Relaxed point defects in TiTaC2 (P4/mmm)

Each is one defect in a periodic cell, named by the atoms that it adds and removes. Nearby atoms may have rearranged, and its site needn't be the most stable one. Unless it was free, the lattice is the bulk crystal's, which may come from another functional.

I in place of one C atom (C33ITa17Ti17), relaxed in r2SCAN:
68
Lattice="3.1152 0 8.7829 6.2303 -6.2303 -4.3915 9.3455 3.1152 0" pbc="T T T"
Ta 10.902 -4.672 -2.228
C 3.124 -3.108 -2.186
C 6.241 -3.117 -2.178
C 9.345 -3.109 -2.196
C 12.466 -3.11 -2.203
C 15.581 -3.113 -2.177
Ta 7.793 -1.56 -2.199
Ta 14.026 -1.559 -2.181
Ta 10.926 -1.529 -2.173
Ta 7.778 -4.669 -1.838
C 10.9 -4.656 -0.122
Ti 6.211 -3.098 0.041
Ti 12.495 -3.081 -0.038
Ti 15.548 -3.145 0.041
Ti 9.352 -3.03 -0.006
C 4.725 -1.627 0.008
C 7.797 -1.553 0.007
C 14.019 -1.56 0.014
C 10.911 -1.542 -0.005
Ti 3.344 -0.217 -0.003
Ti 6.27 0 -0.003
Ti 9.346 -0.019 0
Ti 12.449 -0.037 0.003
C 7.73 1.495 0
C 10.906 1.548 0.003
Ti 9.128 2.894 -0.001
C 7.799 -4.685 0.125
Ta 10.921 -4.672 1.84
Ta 7.796 -4.669 2.231
C 6.242 -3.11 2.211
C 9.355 -3.111 2.196
C 12.462 -3.113 2.18
C 15.577 -3.116 2.206
Ta 4.695 -1.579 2.211
Ta 10.905 -1.556 2.195
Ta 7.773 -1.532 2.183
Ta 14.033 -1.54 2.175
C 3.113 0 2.197
C 6.226 -0.001 2.183
C 9.347 0.003 2.194
C 12.466 0.001 2.2
Ta 7.78 1.545 2.219
Ta 10.908 1.56 2.199
C 7.794 -4.667 4.423
I 10.907 -4.671 4.393
Ti 6.198 -3.111 4.397
Ti 15.579 -3.113 4.393
Ti 9.124 -2.894 4.397
Ti 12.685 -2.89 4.395
C 4.671 -1.558 4.388
C 7.743 -1.484 4.386
C 10.907 -1.544 4.391
C 14.084 -1.49 4.394
Ti 3.116 -0.081 4.4
Ti 6.257 -0.013 4.353
Ti 9.365 0.041 4.391
Ti 12.468 0.023 4.394
C 10.902 1.546 4.399
C 7.794 1.564 4.38
Ta 4.675 -1.551 6.593
Ta 7.791 -1.556 6.588
C 3.123 -0.003 6.59
C 6.227 0.006 6.572
C 9.344 -0.002 6.58
C 12.464 0.002 6.588
Ta 10.887 1.533 6.567
Ta 7.787 1.563 6.575
C 7.789 1.556 8.754
